Relaxed structures from a DFT study of H2 adsorbed on Al/Ni-terminated NiAl(110) precovered with 8.5 CH3 per nm²

They can include metastable forms and reference structures, such as a clean host or a free molecule. Learned potentials proposed many of the starting structures, and made any amorphous part.

A slab (Al32C8H24Ni32), relaxed in rev-vdW-DF2 with the first 32 atoms held:
96
Lattice="9.9787 0 0 -3.3262 9.408 0 0 0 25" pbc="T T F"
Ni 0 0 6
Al 2.495 0 6
Ni 4.989 0 6
Al 7.484 0 6
Al -0.832 2.352 6
Ni 1.663 2.352 6
Al 4.158 2.352 6
Ni 6.652 2.352 6
Ni -1.663 4.704 6
Al 0.832 4.704 6
Ni 3.326 4.704 6
Al 5.821 4.704 6
Al -2.495 7.056 6
Ni 0 7.056 6
Al 2.495 7.056 6
Ni 4.989 7.056 6
Al 0.832 1.176 8.037
Ni 3.326 1.176 8.037
Al 5.821 1.176 8.037
Ni 8.316 1.176 8.037
Ni 0 3.528 8.037
Al 2.495 3.528 8.037
Ni 4.989 3.528 8.037
Al 7.484 3.528 8.037
Al -0.832 5.88 8.037
Ni 1.663 5.88 8.037
Al 4.158 5.88 8.037
Ni 6.653 5.88 8.037
Ni -1.663 8.232 8.037
Al 0.832 8.232 8.037
Ni 3.326 8.232 8.037
Al 5.821 8.232 8.037
Al 4.173 2.341 9.964
Al 0.847 4.694 9.964
Al -2.48 7.046 9.963
Al 4.173 9.398 9.963
Ni 0.035 0.012 10.097
Al -0.816 2.341 10.106
Ni 1.664 2.316 10.097
Ni 6.687 2.363 10.097
Ni 3.361 4.716 10.097
Al 5.836 4.693 10.106
Ni 8.316 4.668 10.096
Al 2.51 7.045 10.106
Ni 4.99 7.019 10.096
Ni 0.035 7.068 10.096
Al -0.816 9.397 10.106
Ni 1.664 9.372 10.097
Ni 8.225 1.106 11.941
Ni 3.362 1.285 11.941
Ni 4.898 3.458 11.941
Ni 0.036 3.637 11.941
Ni 1.573 5.81 11.941
Ni 6.688 5.989 11.941
Ni -1.754 8.163 11.941
Ni 3.362 8.341 11.941
Al 5.79 1.198 12.01
Al 2.464 3.55 12.009
Al -0.862 5.902 12.009
Al 5.79 8.254 12.008
Al 0.838 1.172 12.309
Al 7.49 3.524 12.307
Al 4.165 5.875 12.309
Al 0.838 8.228 12.308
C 4.649 2.006 13.655
C 1.323 4.357 13.656
C -2.004 6.71 13.656
C 4.65 9.059 13.654
H 8.039 0.699 14.014
H 3.682 1.597 14.014
H 4.712 3.054 14.013
H 0.356 3.948 14.014
H 1.386 5.405 14.014
H 7.008 6.301 14.014
H -1.941 7.757 14.014
H 3.684 8.651 14.013
H 5.419 1.461 14.239
H 2.093 3.812 14.239
H -1.233 6.165 14.238
H 5.421 8.515 14.237
C 0.819 1.184 14.36
C 7.477 3.536 14.357
C 4.148 5.888 14.36
C 0.823 8.238 14.358
H 0.726 0.168 14.776
H 1.745 1.611 14.776
H -0.022 1.778 14.751
H 7.392 2.518 14.768
H 8.4 3.968 14.772
H 6.632 4.123 14.752
H 4.054 4.873 14.776
H 5.074 6.315 14.775
H 3.307 6.483 14.751
H 0.725 7.223 14.774
H 1.754 8.659 14.769
H -0.013 8.838 14.752
